Relaxed structures: P4/nmm ThOS(001) on Fd-3m Ge(100)

1 cell of ThOS(001) on 1 of Ge(100), with [010] along [011]; the film is strained by +0.9% and +0.9% in the plane and −0.7% along its normal. The learned potential PET-MAD placed the film on the substrate, for up to three pairs of terminations. DFT then relaxed up to 6 Å on each side of the interface, with the rest of the substrate held and the rest of the film rigid, and the same atoms of each slab alone.

The interface (16 Ge, 2 H, 8 O, 8 S and 8 Th atoms), relaxed in r2SCAN+rVV10:
42
Lattice="4.0008 0 0 0 4.0008 0 0 0 64" pbc="T T F"
H 1.194 2.016 7.522
H 2.812 2.007 7.527
Ge 0.005 2.009 8.466
Ge 0.003 0.008 9.844
Ge 2.004 0.005 11.253
Ge 2.001 2.005 12.674
Ge 0 2 14.091
Ge 0 0 15.505
Ge 2 0 16.919
Ge 2 2 18.334
Ge 0 2 19.748
Ge 0 0 21.163
Ge 2 0 22.578
Ge 2 2 23.992
Ge 0.002 1.982 25.415
Ge 3.969 3.982 26.838
Ge 1.964 3.985 28.287
Ge 2.575 1.989 29.655
S 1.245 2.938 31.551
Th 3.249 1.024 32.659
O 1.261 0.967 33.982
O 3.27 2.982 33.993
Th 1.262 2.982 35.326
S 3.264 0.978 36.394
S 1.264 2.978 38.266
Th 3.264 0.977 39.344
O 1.263 0.978 40.684
O 3.264 2.977 40.682
Th 1.264 2.978 42.022
S 3.264 0.978 43.1
S 1.264 2.978 44.971
Th 3.264 0.977 46.049
O 1.263 0.978 47.39
O 3.264 2.977 47.387
Th 1.264 2.978 48.727
S 3.264 0.978 49.805
S 1.264 2.978 51.677
Th 3.264 0.978 52.752
O 1.265 0.976 54.079
O 3.266 2.978 54.077
Th 1.261 2.975 55.391
S 3.258 0.98 56.51

The strained slab of P4/nmm ThOS(001) alone (8 O, 8 S and 8 Th atoms), relaxed in r2SCAN+rVV10:
24
Lattice="4.0008 0 0 0 4.0008 0 0 0 38.4" pbc="T T F"
S 1.276 2.899 6.684
Th 3.277 0.896 7.824
O 1.277 0.898 9.159
O 3.277 2.898 9.158
Th 1.277 2.898 10.485
S 3.278 0.898 11.559
S 1.278 2.898 13.431
Th 3.278 0.897 14.509
O 1.277 0.898 15.849
O 3.278 2.897 15.847
Th 1.278 2.898 17.186
S 3.278 0.898 18.264
S 1.278 2.898 20.136
Th 3.278 0.897 21.214
O 1.277 0.898 22.554
O 3.278 2.897 22.552
Th 1.278 2.898 23.892
S 3.278 0.898 24.97
S 1.278 2.898 26.841
Th 3.277 0.898 27.917
O 1.279 0.896 29.244
O 3.28 2.898 29.242
Th 1.275 2.896 30.556
S 3.272 0.9 31.675
